Relaxed structures from a DFT study of an adlayer of CH on Al-terminated θ-CuAl2(001)

They can include metastable forms and reference structures, such as a clean host or a free molecule. Learned potentials proposed many of the starting structures, and made any amorphous part.

A slab (Al64CCu24H), relaxed in rev-vdW-DF2 with the first 48 atoms held:
90
Lattice="12.0884 0 0 0 12.0884 0 0 0 22.5" pbc="T T F"
Al 3.979 0.957 6
Al 10.023 0.957 6
Al 0.957 2.065 6
Al 7.001 2.065 6
Al 5.088 3.979 6
Al 11.132 3.979 6
Al 2.065 5.088 6
Al 8.11 5.088 6
Al 3.979 7.001 6
Al 10.023 7.001 6
Al 0.957 8.11 6
Al 7.001 8.11 6
Al 5.088 10.023 6
Al 11.132 10.023 6
Al 2.065 11.132 6
Al 8.11 11.132 6
Cu 0 0 7.218
Cu 6.044 0 7.218
Cu 3.022 3.022 7.218
Cu 9.066 3.022 7.218
Cu 0 6.044 7.218
Cu 6.044 6.044 7.218
Cu 3.022 9.066 7.218
Cu 9.066 9.066 7.218
Al 2.065 0.957 8.435
Al 8.11 0.957 8.435
Al 5.088 2.065 8.435
Al 11.132 2.065 8.435
Al 0.957 3.979 8.435
Al 7.001 3.979 8.435
Al 3.979 5.088 8.435
Al 10.023 5.088 8.435
Al 2.065 7.001 8.435
Al 8.11 7.001 8.435
Al 5.088 8.11 8.435
Al 11.132 8.11 8.435
Al 0.957 10.023 8.435
Al 7.001 10.023 8.435
Al 3.979 11.132 8.435
Al 10.023 11.132 8.435
Cu 0 0 9.653
Cu 6.044 0 9.653
Cu 3.022 3.022 9.653
Cu 9.066 3.022 9.653
Cu 0 6.044 9.653
Cu 6.044 6.044 9.653
Cu 3.022 9.066 9.653
Cu 9.066 9.066 9.653
Al 10.006 0.903 10.763
Al 3.998 0.968 10.84
Al 0.982 2.053 10.802
Al 6.988 2.088 10.813
Al 5.089 3.979 10.807
Al 11.188 3.97 10.803
Al 2.054 5.078 10.835
Al 8.106 5.104 10.815
Al 3.961 6.969 10.825
Al 10.013 7.009 10.81
Al 0.939 8.104 10.819
Al 7.015 8.113 10.83
Al 5.11 10.011 10.812
Al 2.105 11.136 10.818
Al 8.1 11.134 10.799
Al 11.12 10.013 10.855
Cu 9.197 2.973 11.975
Cu 3.015 3.018 12.136
Cu 6.069 6.031 12.144
Cu 3.036 9.041 12.123
Cu 0.023 12.014 12.112
Cu 6.097 0.063 12.165
Cu 12.023 6.001 12.163
Cu 9.067 9.118 12.163
Al 2.115 0.887 13.104
Al 11.27 1.992 13.07
Al 5.127 2.173 13.09
Al 0.914 3.933 13.128
Al 3.97 5.084 13.144
Al 2.082 6.928 13.099
Al 8.187 6.999 13.102
Al 5.132 8.134 13.097
Al 11.134 8.11 13.133
Al 0.931 9.927 13.095
Al 6.947 10.01 13.108
Al 3.997 11.143 13.114
Al 9.82 11.364 13.056
Al 9.874 5 13.224
Al 8.046 1.256 13.357
Al 6.928 4.074 13.371
C 8.654 3.257 13.89
H 9.172 3.088 14.85

A slab (Al64C4Cu24H4), relaxed in rev-vdW-DF2 with the first 48 atoms held:
96
Lattice="12.0884 0 0 0 12.0884 0 0 0 22.5" pbc="T T F"
Al 3.979 0.957 6
Al 10.023 0.957 6
Al 0.957 2.065 6
Al 7.001 2.065 6
Al 5.088 3.979 6
Al 11.132 3.979 6
Al 2.065 5.088 6
Al 8.11 5.088 6
Al 3.979 7.001 6
Al 10.023 7.001 6
Al 0.957 8.11 6
Al 7.001 8.11 6
Al 5.088 10.023 6
Al 11.132 10.023 6
Al 2.065 11.132 6
Al 8.11 11.132 6
Cu 0 0 7.218
Cu 6.044 0 7.218
Cu 3.022 3.022 7.218
Cu 9.066 3.022 7.218
Cu 0 6.044 7.218
Cu 6.044 6.044 7.218
Cu 3.022 9.066 7.218
Cu 9.066 9.066 7.218
Al 2.065 0.957 8.435
Al 8.11 0.957 8.435
Al 5.088 2.065 8.435
Al 11.132 2.065 8.435
Al 0.957 3.979 8.435
Al 7.001 3.979 8.435
Al 3.979 5.088 8.435
Al 10.023 5.088 8.435
Al 2.065 7.001 8.435
Al 8.11 7.001 8.435
Al 5.088 8.11 8.435
Al 11.132 8.11 8.435
Al 0.957 10.023 8.435
Al 7.001 10.023 8.435
Al 3.979 11.132 8.435
Al 10.023 11.132 8.435
Cu 0 0 9.653
Cu 6.044 0 9.653
Cu 3.022 3.022 9.653
Cu 9.066 3.022 9.653
Cu 0 6.044 9.653
Cu 6.044 6.044 9.653
Cu 3.022 9.066 9.653
Cu 9.066 9.066 9.653
Al 9.957 0.912 10.8
Al 3.989 0.981 10.828
Al 0.947 2.096 10.824
Al 5.154 3.934 10.8
Al 11.122 4.002 10.828
Al 2.076 5.119 10.824
Al 3.989 7.025 10.828
Al 9.957 6.956 10.8
Al 0.947 8.141 10.824
Al 5.154 9.978 10.8
Al 11.122 10.047 10.828
Al 2.076 11.163 10.824
Al 7.077 1.988 10.919
Al 8.033 5.011 10.918
Al 7.077 8.032 10.919
Al 8.034 11.055 10.918
Cu 12.043 0.041 12.139
Cu 9.086 3.013 12.106
Cu 3.068 3.063 12.139
Cu 6.025 6.035 12.106
Cu 12.043 6.085 12.139
Cu 3.068 9.107 12.139
Cu 9.086 9.057 12.106
Cu 6.025 12.079 12.106
Al 2.067 0.982 13.126
Al 5.154 2.182 13.113
Al 11.177 2.171 13.079
Al 0.957 4.005 13.125
Al 3.933 5.193 13.079
Al 9.957 5.205 13.112
Al 2.066 7.027 13.126
Al 5.154 8.226 13.113
Al 11.177 8.215 13.079
Al 0.957 10.049 13.125
Al 3.934 11.237 13.079
Al 9.957 11.249 13.112
Al 7.821 1.42 13.684
Al 7.291 4.442 13.684
Al 7.821 7.464 13.684
Al 7.29 10.486 13.684
C 6.527 2.763 14.398
C 8.585 5.785 14.398
C 6.527 8.807 14.398
C 8.584 11.83 14.398
H 6.256 2.772 15.468
H 8.857 5.794 15.468
H 6.256 8.816 15.468
H 8.857 11.838 15.468

A slab (Al64C4Cu24H4), relaxed in rev-vdW-DF2 with the first 48 atoms held:
96
Lattice="12.0884 0 0 0 12.0884 0 0 0 22.5" pbc="T T F"
Al 3.979 0.957 6
Al 10.023 0.957 6
Al 0.957 2.065 6
Al 7.001 2.065 6
Al 5.088 3.979 6
Al 11.132 3.979 6
Al 2.065 5.088 6
Al 8.11 5.088 6
Al 3.979 7.001 6
Al 10.023 7.001 6
Al 0.957 8.11 6
Al 7.001 8.11 6
Al 5.088 10.023 6
Al 11.132 10.023 6
Al 2.065 11.132 6
Al 8.11 11.132 6
Cu 0 0 7.218
Cu 6.044 0 7.218
Cu 3.022 3.022 7.218
Cu 9.066 3.022 7.218
Cu 0 6.044 7.218
Cu 6.044 6.044 7.218
Cu 3.022 9.066 7.218
Cu 9.066 9.066 7.218
Al 2.065 0.957 8.435
Al 8.11 0.957 8.435
Al 5.088 2.065 8.435
Al 11.132 2.065 8.435
Al 0.957 3.979 8.435
Al 7.001 3.979 8.435
Al 3.979 5.088 8.435
Al 10.023 5.088 8.435
Al 2.065 7.001 8.435
Al 8.11 7.001 8.435
Al 5.088 8.11 8.435
Al 11.132 8.11 8.435
Al 0.957 10.023 8.435
Al 7.001 10.023 8.435
Al 3.979 11.132 8.435
Al 10.023 11.132 8.435
Cu 0 0 9.653
Cu 6.044 0 9.653
Cu 3.022 3.022 9.653
Cu 9.066 3.022 9.653
Cu 0 6.044 9.653
Cu 6.044 6.044 9.653
Cu 3.022 9.066 9.653
Cu 9.066 9.066 9.653
Al 3.959 0.93 10.841
Al 10.03 0.961 10.837
Al 0.96 2.101 10.776
Al 6.976 2.119 10.821
Al 11.112 4.027 10.816
Al 3.947 6.953 10.799
Al 0.99 8.108 10.797
Al 7.023 8.11 10.823
Al 5.095 10.037 10.828
Al 11.176 10.021 10.785
Al 8.127 11.127 10.82
Al 5.031 4.055 10.911
Al 2.034 5.048 10.867
Al 8.037 5.015 10.949
Al 9.99 6.946 10.858
Al 2.054 11.116 10.88
Cu 0.017 0.09 12.097
Cu 3.054 2.984 12.088
Cu 9.107 3.013 12.149
Cu 0.018 6.111 12.125
Cu 6.018 6.076 12.114
Cu 3.045 9.037 12.113
Cu 9.168 9.032 12.146
Cu 6.052 0.038 12.159
Al 8.232 0.873 13.077
Al 5.24 2.156 13.099
Al 11.427 2.357 13.063
Al 2.185 6.979 13.141
Al 5.166 8.174 13.089
Al 11.502 8.424 13.066
Al 7.058 10.013 13.141
Al 10.111 11.12 13.147
Al 8.126 7.05 13.182
Al 4.064 11.084 13.214
Al 1.978 1.146 13.294
Al 10.288 4.979 13.332
Al 1.359 4.279 13.516
Al 1.255 10.405 13.515
Al 7.418 4.333 13.701
Al 4.396 4.782 13.686
C 5.766 3.524 14.411
C 2.686 5.521 14.377
C 8.764 5.629 14.396
C 2.567 11.677 14.367
H 2.745 11.783 15.448
H 5.78 3.234 15.476
H 2.671 5.752 15.456
H 8.899 5.873 15.461

A slab (Al64C4Cu24H4), relaxed in rev-vdW-DF2 with the first 48 atoms held:
96
Lattice="12.0884 0 0 0 12.0884 0 0 0 22.5" pbc="T T F"
Al 3.979 0.957 6
Al 10.023 0.957 6
Al 0.957 2.065 6
Al 7.001 2.065 6
Al 5.088 3.979 6
Al 11.132 3.979 6
Al 2.065 5.088 6
Al 8.11 5.088 6
Al 3.979 7.001 6
Al 10.023 7.001 6
Al 0.957 8.11 6
Al 7.001 8.11 6
Al 5.088 10.023 6
Al 11.132 10.023 6
Al 2.065 11.132 6
Al 8.11 11.132 6
Cu 0 0 7.218
Cu 6.044 0 7.218
Cu 3.022 3.022 7.218
Cu 9.066 3.022 7.218
Cu 0 6.044 7.218
Cu 6.044 6.044 7.218
Cu 3.022 9.066 7.218
Cu 9.066 9.066 7.218
Al 2.065 0.957 8.435
Al 8.11 0.957 8.435
Al 5.088 2.065 8.435
Al 11.132 2.065 8.435
Al 0.957 3.979 8.435
Al 7.001 3.979 8.435
Al 3.979 5.088 8.435
Al 10.023 5.088 8.435
Al 2.065 7.001 8.435
Al 8.11 7.001 8.435
Al 5.088 8.11 8.435
Al 11.132 8.11 8.435
Al 0.957 10.023 8.435
Al 7.001 10.023 8.435
Al 3.979 11.132 8.435
Al 10.023 11.132 8.435
Cu 0 0 9.653
Cu 6.044 0 9.653
Cu 3.022 3.022 9.653
Cu 9.066 3.022 9.653
Cu 0 6.044 9.653
Cu 6.044 6.044 9.653
Cu 3.022 9.066 9.653
Cu 9.066 9.066 9.653
Al 3.994 0.973 10.83
Al 0.937 2.12 10.768
Al 6.979 2.114 10.816
Al 11.104 4.015 10.8
Al 9.957 6.932 10.806
Al 3.97 6.987 10.813
Al 0.999 8.093 10.843
Al 5.152 9.983 10.842
Al 11.175 10.004 10.795
Al 8.098 11.097 10.826
Al 2.082 11.159 10.826
Al 10.018 0.957 10.861
Al 5.055 4.043 10.889
Al 8.012 5.015 10.942
Al 2.054 5.08 10.855
Al 7.074 8.038 10.922
Cu 6.057 0.026 12.145
Cu 12.086 0.092 12.146
Cu 3.066 3.043 12.065
Cu 0.001 6.041 12.114
Cu 5.986 6.066 12.101
Cu 9.113 9.008 12.1
Cu 9.09 3.037 12.162
Cu 3.073 9.066 12.167
Al 8.194 0.917 13.092
Al 2.067 1.061 13.136
Al 5.213 2.137 13.113
Al 11.455 2.449 13.068
Al 2.169 6.975 13.141
Al 11.224 8.157 13.063
Al 0.944 10.057 13.117
Al 10.043 11.108 13.095
Al 3.895 11.259 13.072
Al 10.041 5.182 13.175
Al 5.131 8.157 13.154
Al 7.253 10.262 13.329
Al 1.39 4.263 13.518
Al 7.31 4.453 13.686
Al 4.37 4.774 13.682
Al 7.805 7.388 13.681
C 5.737 3.51 14.415
C 2.676 5.535 14.391
C 8.632 5.753 14.419
C 6.546 8.773 14.389
H 5.772 3.229 15.481
H 2.658 5.769 15.469
H 8.871 5.782 15.496
H 6.299 8.908 15.454

A slab (Al64C4Cu24H4), relaxed in rev-vdW-DF2 with the first 48 atoms held:
96
Lattice="12.0884 0 0 0 12.0884 0 0 0 22.5" pbc="T T F"
Al 3.979 0.957 6
Al 10.023 0.957 6
Al 0.957 2.065 6
Al 7.001 2.065 6
Al 5.088 3.979 6
Al 11.132 3.979 6
Al 2.065 5.088 6
Al 8.11 5.088 6
Al 3.979 7.001 6
Al 10.023 7.001 6
Al 0.957 8.11 6
Al 7.001 8.11 6
Al 5.088 10.023 6
Al 11.132 10.023 6
Al 2.065 11.132 6
Al 8.11 11.132 6
Cu 0 0 7.218
Cu 6.044 0 7.218
Cu 3.022 3.022 7.218
Cu 9.066 3.022 7.218
Cu 0 6.044 7.218
Cu 6.044 6.044 7.218
Cu 3.022 9.066 7.218
Cu 9.066 9.066 7.218
Al 2.065 0.957 8.435
Al 8.11 0.957 8.435
Al 5.088 2.065 8.435
Al 11.132 2.065 8.435
Al 0.957 3.979 8.435
Al 7.001 3.979 8.435
Al 3.979 5.088 8.435
Al 10.023 5.088 8.435
Al 2.065 7.001 8.435
Al 8.11 7.001 8.435
Al 5.088 8.11 8.435
Al 11.132 8.11 8.435
Al 0.957 10.023 8.435
Al 7.001 10.023 8.435
Al 3.979 11.132 8.435
Al 10.023 11.132 8.435
Cu 0 0 9.653
Cu 6.044 0 9.653
Cu 3.022 3.022 9.653
Cu 9.066 3.022 9.653
Cu 0 6.044 9.653
Cu 6.044 6.044 9.653
Cu 3.022 9.066 9.653
Cu 9.066 9.066 9.653
Al 0.929 2.077 10.812
Al 6.974 2.076 10.813
Al 2.067 5.058 10.778
Al 8.111 5.057 10.779
Al 3.976 6.964 10.785
Al 10.02 6.964 10.785
Al 5.058 10.049 10.83
Al 11.102 10.049 10.83
Al 2.135 11.171 10.819
Al 8.179 11.171 10.819
Al 4.066 1.016 10.929
Al 10.11 1.016 10.929
Al 5.061 3.986 10.865
Al 11.104 3.986 10.865
Al 0.935 8.107 10.861
Al 6.979 8.107 10.862
Cu 0.046 0.015 12.123
Cu 6.091 0.015 12.123
Cu 2.975 2.989 12.092
Cu 9.019 2.989 12.092
Cu 0.055 6.005 12.125
Cu 6.099 6.005 12.125
Cu 2.987 8.992 12.156
Cu 9.031 8.991 12.155
Al 2.39 6.607 13.061
Al 8.434 6.606 13.061
Al 5.074 8.036 13.143
Al 11.118 8.035 13.143
Al 0.879 9.94 13.061
Al 6.923 9.94 13.061
Al 2.069 0.892 13.154
Al 8.113 0.891 13.155
Al 0.964 3.88 13.172
Al 7.008 3.881 13.173
Al 4.172 10.861 13.323
Al 10.217 10.86 13.323
Al 4.293 4.667 13.514
Al 10.338 4.666 13.515
Al 4.766 1.673 13.682
Al 10.809 1.672 13.682
C 3.501 0.289 14.378
C 9.545 0.288 14.377
C 5.54 3.356 14.392
C 11.585 3.356 14.391
H 3.258 0.153 15.443
H 9.302 0.152 15.443
H 5.75 3.362 15.475
H 11.796 3.362 15.474

A slab (Al64C8Cu24H8), relaxed in rev-vdW-DF2 with the first 48 atoms held:
104
Lattice="12.0884 0 0 0 12.0884 0 0 0 22.5" pbc="T T F"
Al 3.979 0.957 6
Al 10.023 0.957 6
Al 0.957 2.065 6
Al 7.001 2.065 6
Al 5.088 3.979 6
Al 11.132 3.979 6
Al 2.065 5.088 6
Al 8.11 5.088 6
Al 3.979 7.001 6
Al 10.023 7.001 6
Al 0.957 8.11 6
Al 7.001 8.11 6
Al 5.088 10.023 6
Al 11.132 10.023 6
Al 2.065 11.132 6
Al 8.11 11.132 6
Cu 0 0 7.218
Cu 6.044 0 7.218
Cu 3.022 3.022 7.218
Cu 9.066 3.022 7.218
Cu 0 6.044 7.218
Cu 6.044 6.044 7.218
Cu 3.022 9.066 7.218
Cu 9.066 9.066 7.218
Al 2.065 0.957 8.435
Al 8.11 0.957 8.435
Al 5.088 2.065 8.435
Al 11.132 2.065 8.435
Al 0.957 3.979 8.435
Al 7.001 3.979 8.435
Al 3.979 5.088 8.435
Al 10.023 5.088 8.435
Al 2.065 7.001 8.435
Al 8.11 7.001 8.435
Al 5.088 8.11 8.435
Al 11.132 8.11 8.435
Al 0.957 10.023 8.435
Al 7.001 10.023 8.435
Al 3.979 11.132 8.435
Al 10.023 11.132 8.435
Cu 0 0 9.653
Cu 6.044 0 9.653
Cu 3.022 3.022 9.653
Cu 9.066 3.022 9.653
Cu 0 6.044 9.653
Cu 6.044 6.044 9.653
Cu 3.022 9.066 9.653
Cu 9.066 9.066 9.653
Al 3.932 0.938 10.792
Al 9.978 0.939 10.794
Al 5.133 3.96 10.793
Al 11.178 3.961 10.793
Al 3.933 6.983 10.794
Al 9.976 6.982 10.793
Al 5.133 10.005 10.793
Al 11.178 10.005 10.793
Al 1.043 2.015 10.919
Al 7.088 2.015 10.919
Al 1.979 5.037 10.919
Al 8.023 5.037 10.919
Al 1.043 8.059 10.919
Al 7.087 8.06 10.919
Al 1.979 11.081 10.919
Al 8.024 11.082 10.919
Cu 5.981 0.047 12.111
Cu 12.026 0.046 12.112
Cu 3.084 3.068 12.112
Cu 9.129 3.068 12.112
Cu 5.981 6.091 12.112
Cu 12.026 6.091 12.112
Cu 3.084 9.112 12.112
Cu 9.129 9.113 12.111
Al 5.162 2.269 13.099
Al 11.205 2.27 13.099
Al 3.905 5.29 13.098
Al 9.949 5.291 13.098
Al 5.161 8.314 13.099
Al 11.205 8.314 13.098
Al 3.906 11.335 13.098
Al 9.95 11.334 13.098
Al 1.797 1.52 13.704
Al 7.843 1.522 13.704
Al 1.224 4.542 13.704
Al 7.268 4.545 13.704
Al 1.798 7.564 13.704
Al 7.842 7.566 13.704
Al 1.225 10.587 13.704
Al 7.268 10.588 13.704
C 0.486 2.848 14.393
C 6.532 2.849 14.393
C 2.535 5.869 14.392
C 8.579 5.871 14.393
C 0.487 8.892 14.393
C 6.531 8.893 14.393
C 2.536 11.914 14.393
C 8.579 11.915 14.392
H 0.199 2.842 15.459
H 6.244 2.845 15.459
H 2.823 5.864 15.458
H 8.867 5.865 15.458
H 0.2 8.886 15.459
H 6.244 8.887 15.459
H 2.824 11.909 15.458
H 8.868 11.91 15.458

A slab (Al64C8Cu24H8), relaxed in rev-vdW-DF2 with the first 48 atoms held:
104
Lattice="12.0884 0 0 0 12.0884 0 0 0 22.5" pbc="T T F"
Al 3.979 0.957 6
Al 10.023 0.957 6
Al 0.957 2.065 6
Al 7.001 2.065 6
Al 5.088 3.979 6
Al 11.132 3.979 6
Al 2.065 5.088 6
Al 8.11 5.088 6
Al 3.979 7.001 6
Al 10.023 7.001 6
Al 0.957 8.11 6
Al 7.001 8.11 6
Al 5.088 10.023 6
Al 11.132 10.023 6
Al 2.065 11.132 6
Al 8.11 11.132 6
Cu 0 0 7.218
Cu 6.044 0 7.218
Cu 3.022 3.022 7.218
Cu 9.066 3.022 7.218
Cu 0 6.044 7.218
Cu 6.044 6.044 7.218
Cu 3.022 9.066 7.218
Cu 9.066 9.066 7.218
Al 2.065 0.957 8.435
Al 8.11 0.957 8.435
Al 5.088 2.065 8.435
Al 11.132 2.065 8.435
Al 0.957 3.979 8.435
Al 7.001 3.979 8.435
Al 3.979 5.088 8.435
Al 10.023 5.088 8.435
Al 2.065 7.001 8.435
Al 8.11 7.001 8.435
Al 5.088 8.11 8.435
Al 11.132 8.11 8.435
Al 0.957 10.023 8.435
Al 7.001 10.023 8.435
Al 3.979 11.132 8.435
Al 10.023 11.132 8.435
Cu 0 0 9.653
Cu 6.044 0 9.653
Cu 3.022 3.022 9.653
Cu 9.066 3.022 9.653
Cu 0 6.044 9.653
Cu 6.044 6.044 9.653
Cu 3.022 9.066 9.653
Cu 9.066 9.066 9.653
Al 3.95 0.921 10.789
Al 9.988 0.928 10.79
Al 0.955 2.099 10.826
Al 5.121 3.978 10.826
Al 3.944 6.972 10.79
Al 9.994 6.966 10.79
Al 7 8.143 10.826
Al 11.164 10.022 10.826
Al 7.061 2.023 10.888
Al 11.089 4.039 10.888
Al 1.982 5.044 10.924
Al 8.066 5.004 10.924
Al 1.016 8.067 10.887
Al 5.045 10.083 10.888
Al 2.021 11.048 10.924
Al 8.026 11.088 10.924
Cu 0.041 0.035 12.141
Cu 5.989 0.052 12.098
Cu 9.118 2.966 12.099
Cu 3.057 3.064 12.141
Cu 6.086 6.08 12.141
Cu 12.033 6.096 12.099
Cu 3.073 9.011 12.099
Cu 9.101 9.108 12.141
Al 2.265 0.947 13.103
Al 5.175 2.236 13.096
Al 11.302 2.153 13.097
Al 3.969 5.288 13.103
Al 8.31 6.991 13.103
Al 5.258 8.197 13.096
Al 11.219 8.28 13.096
Al 10.012 11.332 13.103
Al 7.803 1.401 13.694
Al 7.525 4.298 13.695
Al 1.276 4.503 13.694
Al 10.467 4.781 13.692
Al 1.758 7.445 13.691
Al 1.48 10.343 13.695
Al 7.32 10.548 13.694
Al 4.423 10.826 13.692
C 6.534 2.764 14.415
C 11.829 3.512 14.414
C 8.825 5.616 14.404
C 2.593 5.803 14.403
C 0.489 8.808 14.414
C 5.785 9.557 14.414
C 2.781 11.66 14.404
C 8.638 11.849 14.404
H 6.234 2.799 15.476
H 11.865 3.213 15.475
H 2.87 5.818 15.471
H 8.84 5.893 15.471
H 0.191 8.842 15.475
H 5.82 9.258 15.475
H 2.796 11.937 15.471
H 8.915 11.862 15.471

A slab (Al64C8Cu24H8), relaxed in rev-vdW-DF2 with the first 48 atoms held:
104
Lattice="12.0884 0 0 0 12.0884 0 0 0 22.5" pbc="T T F"
Al 3.979 0.957 6
Al 10.023 0.957 6
Al 0.957 2.065 6
Al 7.001 2.065 6
Al 5.088 3.979 6
Al 11.132 3.979 6
Al 2.065 5.088 6
Al 8.11 5.088 6
Al 3.979 7.001 6
Al 10.023 7.001 6
Al 0.957 8.11 6
Al 7.001 8.11 6
Al 5.088 10.023 6
Al 11.132 10.023 6
Al 2.065 11.132 6
Al 8.11 11.132 6
Cu 0 0 7.218
Cu 6.044 0 7.218
Cu 3.022 3.022 7.218
Cu 9.066 3.022 7.218
Cu 0 6.044 7.218
Cu 6.044 6.044 7.218
Cu 3.022 9.066 7.218
Cu 9.066 9.066 7.218
Al 2.065 0.957 8.435
Al 8.11 0.957 8.435
Al 5.088 2.065 8.435
Al 11.132 2.065 8.435
Al 0.957 3.979 8.435
Al 7.001 3.979 8.435
Al 3.979 5.088 8.435
Al 10.023 5.088 8.435
Al 2.065 7.001 8.435
Al 8.11 7.001 8.435
Al 5.088 8.11 8.435
Al 11.132 8.11 8.435
Al 0.957 10.023 8.435
Al 7.001 10.023 8.435
Al 3.979 11.132 8.435
Al 10.023 11.132 8.435
Cu 0 0 9.653
Cu 6.044 0 9.653
Cu 3.022 3.022 9.653
Cu 9.066 3.022 9.653
Cu 0 6.044 9.653
Cu 6.044 6.044 9.653
Cu 3.022 9.066 9.653
Cu 9.066 9.066 9.653
Al 5.128 3.917 10.787
Al 11.147 3.951 10.793
Al 2.094 5.127 10.829
Al 8.14 5.114 10.79
Al 0.905 8.13 10.819
Al 5.092 9.968 10.824
Al 2.078 11.183 10.801
Al 8.138 11.172 10.825
Al 4.043 1.024 10.917
Al 10.081 1.01 10.908
Al 1.01 2.003 10.887
Al 7.08 1.951 10.903
Al 4.051 7.074 10.945
Al 10.053 7.097 10.925
Al 7.036 8.024 10.912
Al 11.044 10.08 10.868
Cu 3.003 3.048 12.113
Cu 9.072 3.011 12.112
Cu 6.065 5.949 12.12
Cu 12.016 6.021 12.143
Cu 2.938 9.093 12.146
Cu 8.983 9.14 12.088
Cu 6.028 11.999 12.106
Cu 12.073 12.068 12.088
Al 6.888 3.824 13.09
Al 0.719 3.857 13.059
Al 9.807 5.114 13.106
Al 0.778 9.944 13.096
Al 3.797 11.184 13.092
Al 3.974 4.996 13.181
Al 1.876 7.019 13.21
Al 6.885 9.99 13.155
Al 7.662 1.093 13.693
Al 1.544 1.215 13.699
Al 10.654 1.597 13.664
Al 4.596 1.747 13.696
Al 7.622 7.309 13.687
Al 4.662 7.76 13.692
Al 10.558 7.836 13.693
Al 10.171 10.771 13.674
C 9.327 0.315 14.445
C 3.238 0.468 14.39
C 6.326 2.432 14.374
C 0.182 2.497 14.382
C 3.346 6.437 14.37
C 9.275 6.497 14.396
C 6.285 8.599 14.412
C 11.489 9.42 14.402
H 6.336 2.715 15.442
H 0.166 2.812 15.439
H 3.159 6.217 15.432
H 3.241 0.18 15.456
H 9.264 6.221 15.465
H 6.261 8.852 15.485
H 11.775 9.404 15.468
H 9.299 0.271 15.552

A slab (Al64C8Cu24H8), relaxed in rev-vdW-DF2 with the first 48 atoms held:
104
Lattice="12.0884 0 0 0 12.0884 0 0 0 22.5" pbc="T T F"
Al 3.979 0.957 6
Al 10.023 0.957 6
Al 0.957 2.065 6
Al 7.001 2.065 6
Al 5.088 3.979 6
Al 11.132 3.979 6
Al 2.065 5.088 6
Al 8.11 5.088 6
Al 3.979 7.001 6
Al 10.023 7.001 6
Al 0.957 8.11 6
Al 7.001 8.11 6
Al 5.088 10.023 6
Al 11.132 10.023 6
Al 2.065 11.132 6
Al 8.11 11.132 6
Cu 0 0 7.218
Cu 6.044 0 7.218
Cu 3.022 3.022 7.218
Cu 9.066 3.022 7.218
Cu 0 6.044 7.218
Cu 6.044 6.044 7.218
Cu 3.022 9.066 7.218
Cu 9.066 9.066 7.218
Al 2.065 0.957 8.435
Al 8.11 0.957 8.435
Al 5.088 2.065 8.435
Al 11.132 2.065 8.435
Al 0.957 3.979 8.435
Al 7.001 3.979 8.435
Al 3.979 5.088 8.435
Al 10.023 5.088 8.435
Al 2.065 7.001 8.435
Al 8.11 7.001 8.435
Al 5.088 8.11 8.435
Al 11.132 8.11 8.435
Al 0.957 10.023 8.435
Al 7.001 10.023 8.435
Al 3.979 11.132 8.435
Al 10.023 11.132 8.435
Cu 0 0 9.653
Cu 6.044 0 9.653
Cu 3.022 3.022 9.653
Cu 9.066 3.022 9.653
Cu 0 6.044 9.653
Cu 6.044 6.044 9.653
Cu 3.022 9.066 9.653
Cu 9.066 9.066 9.653
Al 5.121 3.934 10.792
Al 11.165 3.934 10.792
Al 2.106 5.108 10.833
Al 8.151 5.108 10.832
Al 0.886 8.135 10.81
Al 6.929 8.136 10.81
Al 2.087 11.176 10.831
Al 8.131 11.177 10.831
Al 4.051 0.994 10.908
Al 10.095 0.994 10.908
Al 1.03 1.978 10.868
Al 7.074 1.978 10.868
Al 4.031 7.085 10.944
Al 10.076 7.085 10.945
Al 4.974 10.078 10.899
Al 11.019 10.077 10.898
Cu 3.041 2.972 12.113
Cu 9.086 2.973 12.114
Cu 6.035 5.982 12.147
Cu 12.079 5.982 12.148
Cu 2.898 9.107 12.113
Cu 8.942 9.107 12.113
Cu 0.013 12.039 12.081
Cu 6.057 12.039 12.081
Al 0.812 3.775 13.057
Al 6.857 3.775 13.056
Al 0.841 9.979 13.149
Al 6.885 9.98 13.149
Al 3.96 4.933 13.196
Al 10.003 4.936 13.195
Al 1.933 7.025 13.188
Al 7.975 7.027 13.189
Al 1.65 1.079 13.685
Al 7.693 1.079 13.685
Al 4.663 1.555 13.661
Al 10.707 1.555 13.661
Al 4.679 7.744 13.687
Al 10.722 7.745 13.687
Al 4.142 10.738 13.674
Al 10.186 10.739 13.674
C 3.315 0.291 14.44
C 9.359 0.292 14.44
C 0.282 2.394 14.366
C 6.326 2.394 14.366
C 3.38 6.402 14.366
C 9.422 6.403 14.366
C 5.472 9.402 14.397
C 11.515 9.403 14.397
H 0.277 2.699 15.428
H 6.321 2.698 15.428
H 3.17 6.205 15.429
H 9.213 6.205 15.429
H 3.283 0.248 15.546
H 9.326 0.248 15.546
H 5.719 9.384 15.474
H 11.762 9.386 15.473
